Relaxed structures: P63/mmc Ti2AlC(0001) on Fm-3m NaI(100)

12 cells of Ti2AlC(0001) on 5 of NaI(100), with [11-20] along [001]; the film is strained by +4.5% and +0.6% in the plane and −1.2% along its normal. The learned potential PET-MAD placed the film on the substrate, for up to three pairs of terminations. DFT then relaxed up to 6 Å on each side of the interface, with the rest of the substrate held and the rest of the film rigid, and the same atoms of each slab alone.

The interface (24 Al, 24 C, 30 I, 30 Na and 48 Ti atoms), relaxed in r2SCAN+rVV10:
156
Lattice="4.512 4.512 0 -13.5359 9.0239 0 0 0 43.2" pbc="T T F"
I -4.506 4.511 6.716
I 0.006 4.511 6.716
I -13.53 9.023 6.716
I -9.018 9.023 6.716
I -4.506 9.023 6.716
Na -2.249 2.256 6.889
Na -6.761 6.768 6.889
Na -2.249 6.768 6.889
Na -11.272 11.28 6.889
Na -6.761 11.28 6.889
Na -4.5 4.517 9.926
Na 0.012 4.517 9.926
Na -13.524 9.028 9.926
Na -9.012 9.028 9.926
Na -4.5 9.028 9.926
I -2.253 2.257 9.992
I 2.259 2.257 9.992
I -6.765 6.769 9.992
I -2.253 6.769 9.992
I -6.765 11.281 9.992
I 0 0 13.149
Na -2.256 2.256 13.149
Na 2.256 2.256 13.149
I -4.512 4.512 13.149
I 0 4.512 13.149
Na -6.768 6.768 13.149
Na -2.256 6.768 13.149
I -9.024 9.024 13.149
I -4.512 9.024 13.149
Na -6.768 11.28 13.149
Na 0 0 16.339
I -2.256 2.256 16.339
I 2.256 2.256 16.339
Na -4.512 4.512 16.339
Na 0 4.512 16.339
I -6.768 6.768 16.339
I -2.256 6.768 16.339
Na -9.024 9.024 16.339
Na -4.512 9.024 16.339
I -6.768 11.28 16.339
I 4.445 4.444 19.507
I -0.051 4.483 19.468
I -4.467 4.571 19.492
I -4.567 8.968 19.538
I -8.923 9.127 19.541
Na -2.298 2.204 19.576
Na 2.163 2.183 19.622
Na -6.85 6.699 19.593
Na -2.188 6.84 19.562
Na -6.659 11.406 19.595
Na -0.344 4.364 22.526
Na -4.124 4.883 22.536
Na 4.091 4.125 22.599
Na -4.945 8.633 22.608
Na -8.498 9.603 22.634
I 1.655 2.026 22.941
I -2.551 2.08 22.86
I -1.843 7.054 22.875
I -10.719 7.39 22.909
I -7.024 6.161 23.003
Ti -2.597 3.894 25.331
Ti -5.599 4.65 25.331
Ti -0.362 6.066 25.336
Ti -3.43 6.863 25.329
Ti -12.408 9.144 25.348
Ti 0.398 3.13 25.381
Ti 2.688 5.339 25.391
Ti -6.379 7.702 25.359
Ti -9.379 8.432 25.393
Ti -4.151 9.865 25.377
Ti -7.175 10.603 25.365
Ti -10.118 11.399 25.368
C 1.656 1.861 26.446
C -1.354 2.612 26.414
C -4.365 3.354 26.372
C 0.91 4.865 26.438
C -2.121 5.625 26.399
C -5.14 6.383 26.42
C -8.138 7.136 26.411
C -11.148 7.878 26.421
C -2.865 8.626 26.383
C 3.921 4.111 26.483
C -5.878 9.4 26.471
C -8.89 10.142 26.489
Ti -1.609 7.376 27.536
Ti -0.105 1.363 27.595
Ti -3.12 2.119 27.559
Ti 2.155 3.616 27.601
Ti -0.863 4.376 27.58
Ti -3.873 5.11 27.559
Ti -6.875 5.873 27.558
Ti -9.887 6.627 27.58
Ti -4.615 8.124 27.582
Ti -7.622 8.876 27.607
Ti -10.644 9.632 27.591
Ti -8.371 11.888 27.598
Al 0.414 3.095 29.828
Al -2.594 3.847 29.828
Al -5.602 4.599 29.828
Al 2.67 5.351 29.828
Al -0.338 6.103 29.828
Al -3.346 6.855 29.828
Al -6.354 7.607 29.828
Al -9.362 8.359 29.828
Al -12.37 9.111 29.828
Al -4.098 9.863 29.828
Al -7.106 10.615 29.828
Al -10.114 11.367 29.828
Ti -0.097 1.351 32.047
Ti -3.105 2.103 32.047
Ti 2.159 3.607 32.047
Ti -0.849 4.359 32.047
Ti -3.857 5.111 32.047
Ti -6.865 5.863 32.047
Ti -9.873 6.615 32.047
Ti -1.601 7.367 32.047
Ti -4.609 8.119 32.047
Ti -7.617 8.871 32.047
Ti -10.624 9.623 32.047
Ti -8.368 11.879 32.047
C 1.659 1.854 33.177
C -1.349 2.606 33.177
C -4.357 3.358 33.177
C 3.915 4.11 33.177
C 0.907 4.862 33.177
C -2.101 5.614 33.177
C -5.109 6.366 33.177
C -8.117 7.118 33.177
C -11.125 7.87 33.177
C -2.853 8.622 33.177
C -5.861 9.374 33.177
C -8.869 10.126 33.177
Ti 0.404 3.109 34.318
Ti -2.604 3.861 34.318
Ti -5.612 4.613 34.318
Ti 2.66 5.365 34.318
Ti -0.348 6.117 34.318
Ti -3.356 6.869 34.318
Ti -6.364 7.621 34.318
Ti -9.372 8.373 34.318
Ti -12.38 9.125 34.318
Ti -4.108 9.877 34.318
Ti -7.116 10.629 34.318
Ti -10.124 11.381 34.318
Al -0.104 1.37 36.522
Al -3.112 2.122 36.522
Al 2.152 3.626 36.522
Al -0.856 4.378 36.522
Al -3.864 5.13 36.522
Al -6.872 5.882 36.522
Al -9.88 6.634 36.522
Al -1.608 7.386 36.522
Al -4.616 8.138 36.522
Al -7.624 8.89 36.522
Al -10.632 9.642 36.522
Al -8.376 11.898 36.522

The strained slab of P63/mmc Ti2AlC(0001) alone (24 Al, 24 C and 48 Ti atoms), relaxed in r2SCAN+rVV10:
96
Lattice="4.512 4.512 0 -13.5359 9.0239 0 0 0 25.6" pbc="T T F"
Ti 0.388 3.123 7.21
Ti -2.62 3.875 7.21
Ti -5.628 4.627 7.21
Ti 2.644 5.379 7.21
Ti -0.364 6.131 7.21
Ti -3.372 6.883 7.21
Ti -6.38 7.635 7.21
Ti -9.388 8.387 7.21
Ti -12.396 9.139 7.21
Ti -4.124 9.891 7.21
Ti -7.132 10.643 7.21
Ti -10.14 11.395 7.21
C 1.646 1.866 8.275
C -1.362 2.618 8.275
C -4.37 3.37 8.275
C 3.902 4.122 8.275
C 0.894 4.874 8.275
C -2.114 5.626 8.275
C -5.122 6.378 8.275
C -8.13 7.13 8.275
C -11.138 7.882 8.275
C -2.866 8.634 8.275
C -5.874 9.386 8.275
C -8.882 10.138 8.275
Ti -0.107 1.364 9.443
Ti -3.115 2.116 9.443
Ti 2.148 3.62 9.443
Ti -0.859 4.372 9.443
Ti -3.867 5.124 9.443
Ti -6.875 5.876 9.443
Ti -9.883 6.628 9.443
Ti -1.611 7.38 9.443
Ti -4.619 8.132 9.443
Ti -7.627 8.884 9.443
Ti -10.635 9.636 9.443
Ti -8.379 11.892 9.443
Al 0.413 3.099 11.68
Al -2.595 3.851 11.68
Al -5.603 4.603 11.68
Al 2.669 5.355 11.68
Al -0.339 6.107 11.68
Al -3.347 6.859 11.68
Al -6.355 7.611 11.68
Al -9.363 8.363 11.68
Al -12.371 9.115 11.68
Al -4.099 9.867 11.68
Al -7.107 10.619 11.68
Al -10.115 11.371 11.68
Ti -0.098 1.354 13.9
Ti -3.106 2.106 13.9
Ti 2.158 3.61 13.9
Ti -0.85 4.362 13.9
Ti -3.858 5.114 13.9
Ti -6.866 5.866 13.9
Ti -9.874 6.618 13.9
Ti -1.602 7.37 13.9
Ti -4.61 8.122 13.9
Ti -7.618 8.874 13.9
Ti -10.626 9.626 13.9
Ti -8.37 11.882 13.9
C 1.658 1.858 15.03
C -1.35 2.61 15.03
C -4.358 3.362 15.03
C 3.914 4.114 15.03
C 0.906 4.866 15.03
C -2.102 5.618 15.03
C -5.11 6.37 15.03
C -8.118 7.122 15.03
C -11.126 7.874 15.03
C -2.854 8.626 15.03
C -5.862 9.378 15.03
C -8.87 10.13 15.03
Ti 0.402 3.113 16.171
Ti -2.606 3.865 16.171
Ti -5.614 4.617 16.171
Ti 2.659 5.369 16.171
Ti -0.349 6.121 16.171
Ti -3.357 6.873 16.171
Ti -6.365 7.625 16.171
Ti -9.373 8.377 16.171
Ti -12.381 9.129 16.171
Ti -4.109 9.881 16.171
Ti -7.117 10.633 16.171
Ti -10.126 11.385 16.171
Al -0.105 1.374 18.375
Al -3.113 2.126 18.375
Al 2.151 3.63 18.375
Al -0.857 4.382 18.375
Al -3.865 5.134 18.375
Al -6.873 5.886 18.375
Al -9.881 6.638 18.375
Al -1.609 7.39 18.375
Al -4.617 8.142 18.375
Al -7.625 8.894 18.375
Al -10.633 9.646 18.375
Al -8.377 11.902 18.375

The interface (24 Al, 24 C, 30 I, 30 Na and 48 Ti atoms), relaxed in r2SCAN+rVV10:
156
Lattice="4.512 4.512 0 -13.5359 9.0239 0 0 0 44.8" pbc="T T F"
I -4.506 4.511 7.281
I 0.006 4.511 7.281
I -13.53 9.023 7.281
I -9.018 9.023 7.281
I -4.506 9.023 7.281
Na -2.249 2.256 7.454
Na -6.761 6.768 7.454
Na -2.249 6.768 7.454
Na -11.272 11.28 7.454
Na -6.761 11.28 7.454
Na -4.5 4.517 10.491
Na 0.012 4.517 10.491
Na -13.524 9.028 10.491
Na -9.012 9.028 10.491
Na -4.5 9.028 10.491
I -2.253 2.257 10.557
I 2.259 2.257 10.557
I -6.765 6.769 10.557
I -2.253 6.769 10.557
I -6.765 11.281 10.557
I 0 0 13.714
Na -2.256 2.256 13.714
Na 2.256 2.256 13.714
I -4.512 4.512 13.714
I 0 4.512 13.714
Na -6.768 6.768 13.714
Na -2.256 6.768 13.714
I -9.024 9.024 13.714
I -4.512 9.024 13.714
Na -6.768 11.28 13.714
Na 0 0 16.904
I -2.256 2.256 16.904
I 2.256 2.256 16.904
Na -4.512 4.512 16.904
Na 0 4.512 16.904
I -6.768 6.768 16.904
I -2.256 6.768 16.904
Na -9.024 9.024 16.904
Na -4.512 9.024 16.904
I -6.768 11.28 16.904
Na -11.255 11.292 20.039
I -0.01 0.045 20.093
Na -2.287 2.242 20.081
I -4.497 4.504 20.09
I -0.024 4.497 20.105
Na -6.766 6.769 20.063
Na -2.262 6.784 20.056
I -9.024 9.018 20.074
I -4.518 9.032 20.069
Na -6.782 11.288 20.06
I 2.304 2.307 23.152
I -6.763 6.78 23.226
I -2.259 6.781 23.189
Na -4.513 9.058 23.249
I -6.789 11.273 23.199
Na -0.045 4.448 23.278
Na -4.561 4.546 23.279
Na -9.05 9.015 23.289
Na -13.473 9.053 23.297
I -2.363 2.22 23.46
Al 0.145 1.538 26.681
Al -2.897 2.307 26.656
Al 2.105 3.677 26.696
Al -0.663 4.497 26.682
Al -3.791 5.235 26.676
Al -6.668 5.956 26.651
Al -9.643 6.78 26.669
Al -1.412 7.564 26.669
Al -4.397 8.409 26.687
Al -7.692 8.948 26.677
Al -10.447 9.705 26.675
Al -8.135 12.274 26.683
Ti -1.963 5.787 28.829
Ti -4.963 6.55 28.845
Ti -5.737 9.547 28.843
Ti 1.808 2.013 28.871
Ti -1.195 2.779 28.852
Ti -4.216 3.531 28.873
Ti 4.036 4.289 28.862
Ti 1.048 5.046 28.871
Ti -7.969 7.279 28.864
Ti -10.974 8.039 28.871
Ti -2.704 8.795 28.872
Ti -8.727 10.323 28.855
C 0.549 3.283 30.015
C -2.458 4.038 29.997
C -5.462 4.79 30.015
C 2.802 5.543 30.007
C -0.211 6.289 30.005
C -3.213 7.042 29.997
C -6.22 7.798 29.997
C -9.221 8.549 30.014
C -12.24 9.293 30.018
C -3.97 10.044 30.011
C -6.976 10.802 30
C -9.981 11.559 30.007
Ti 0.041 1.53 31.123
Ti -2.964 2.288 31.122
Ti 2.297 3.789 31.127
Ti -0.712 4.54 31.117
Ti -3.712 5.295 31.117
Ti -6.721 6.044 31.121
Ti -9.732 6.79 31.12
Ti -1.463 7.543 31.121
Ti -4.472 8.298 31.117
Ti -7.476 9.052 31.118
Ti -10.479 9.801 31.124
Ti -8.231 12.06 31.124
Al 1.78 2.05 33.388
Al -1.228 2.802 33.388
Al -4.236 3.554 33.388
Al 4.036 4.306 33.388
Al 1.028 5.058 33.388
Al -1.98 5.81 33.388
Al -4.988 6.562 33.388
Al -7.996 7.314 33.388
Al -11.004 8.066 33.388
Al -2.732 8.818 33.388
Al -5.74 9.57 33.388
Al -8.748 10.322 33.388
Ti 0.038 1.535 35.614
Ti -2.97 2.287 35.614
Ti 2.294 3.791 35.614
Ti -0.714 4.543 35.614
Ti -3.722 5.295 35.614
Ti -6.73 6.047 35.614
Ti -9.738 6.799 35.614
Ti -1.466 7.551 35.614
Ti -4.474 8.303 35.614
Ti -7.482 9.055 35.614
Ti -10.49 9.807 35.614
Ti -8.234 12.063 35.614
C 0.541 3.288 36.756
C -2.466 4.04 36.756
C -5.474 4.792 36.756
C 2.797 5.544 36.756
C -0.211 6.296 36.756
C -3.219 7.048 36.756
C -6.226 7.8 36.756
C -9.234 8.552 36.756
C -12.242 9.304 36.756
C -3.97 10.056 36.756
C -6.978 10.808 36.756
C -9.986 11.56 36.756
Ti 1.797 2.033 37.842
Ti -1.211 2.785 37.842
Ti -4.219 3.537 37.842
Ti 4.053 4.289 37.842
Ti 1.045 5.041 37.842
Ti -1.963 5.793 37.842
Ti -4.971 6.545 37.842
Ti -7.979 7.297 37.842
Ti -10.987 8.049 37.842
Ti -2.715 8.801 37.842
Ti -5.723 9.553 37.842
Ti -8.731 10.305 37.842

The strained slab of P63/mmc Ti2AlC(0001) alone (24 Al, 24 C and 48 Ti atoms), relaxed in r2SCAN+rVV10:
96
Lattice="4.512 4.512 0 -13.5359 9.0239 0 0 0 25.6" pbc="T T F"
Al 0.056 1.509 7.197
Al -2.952 2.261 7.197
Al 2.312 3.765 7.197
Al -0.696 4.516 7.197
Al -3.704 5.269 7.197
Al -6.712 6.02 7.197
Al -9.72 6.772 7.197
Al -1.448 7.525 7.197
Al -4.455 8.277 7.197
Al -7.463 9.029 7.197
Al -10.472 9.781 7.197
Al -8.216 12.036 7.197
Ti 1.797 2.022 9.39
Ti -1.211 2.774 9.39
Ti -4.219 3.526 9.39
Ti 4.053 4.278 9.39
Ti 1.045 5.03 9.39
Ti -1.963 5.782 9.39
Ti -4.971 6.534 9.39
Ti -7.979 7.286 9.39
Ti -10.987 8.038 9.39
Ti -2.715 8.79 9.39
Ti -5.723 9.542 9.39
Ti -8.731 10.294 9.39
C 0.543 3.276 10.536
C -2.465 4.028 10.537
C -5.473 4.78 10.536
C 2.799 5.532 10.536
C -0.209 6.284 10.536
C -3.217 7.036 10.536
C -6.225 7.788 10.536
C -9.233 8.54 10.536
C -12.241 9.292 10.536
C -3.969 10.044 10.537
C -6.977 10.796 10.537
C -9.985 11.548 10.536
Ti 0.039 1.524 11.651
Ti -2.969 2.276 11.651
Ti 2.295 3.78 11.651
Ti -0.713 4.532 11.651
Ti -3.721 5.284 11.651
Ti -6.729 6.036 11.651
Ti -9.737 6.788 11.651
Ti -1.465 7.54 11.651
Ti -4.473 8.292 11.651
Ti -7.481 9.044 11.651
Ti -10.489 9.796 11.651
Ti -8.233 12.052 11.651
Al 1.776 2.043 13.92
Al -1.232 2.795 13.92
Al -4.24 3.547 13.92
Al 4.032 4.299 13.92
Al 1.024 5.051 13.92
Al -1.984 5.803 13.92
Al -4.992 6.555 13.92
Al -8 7.307 13.92
Al -11.008 8.059 13.92
Al -2.736 8.811 13.92
Al -5.744 9.563 13.92
Al -8.752 10.315 13.92
Ti 0.034 1.528 16.146
Ti -2.974 2.28 16.146
Ti 2.29 3.784 16.146
Ti -0.718 4.536 16.146
Ti -3.726 5.288 16.146
Ti -6.734 6.04 16.146
Ti -9.742 6.792 16.146
Ti -1.47 7.544 16.146
Ti -4.478 8.296 16.146
Ti -7.486 9.048 16.146
Ti -10.494 9.8 16.146
Ti -8.238 12.056 16.146
C 0.538 3.281 17.288
C -2.47 4.033 17.288
C -5.478 4.785 17.288
C 2.794 5.537 17.288
C -0.214 6.289 17.288
C -3.222 7.041 17.288
C -6.23 7.793 17.288
C -9.238 8.545 17.288
C -12.246 9.297 17.288
C -3.974 10.049 17.288
C -6.982 10.801 17.288
C -9.99 11.553 17.288
Ti 1.793 2.026 18.374
Ti -1.215 2.778 18.374
Ti -4.223 3.53 18.374
Ti 4.049 4.282 18.374
Ti 1.041 5.034 18.374
Ti -1.967 5.786 18.374
Ti -4.975 6.538 18.374
Ti -7.983 7.29 18.374
Ti -10.991 8.042 18.374
Ti -2.719 8.794 18.374
Ti -5.727 9.546 18.374
Ti -8.735 10.298 18.374
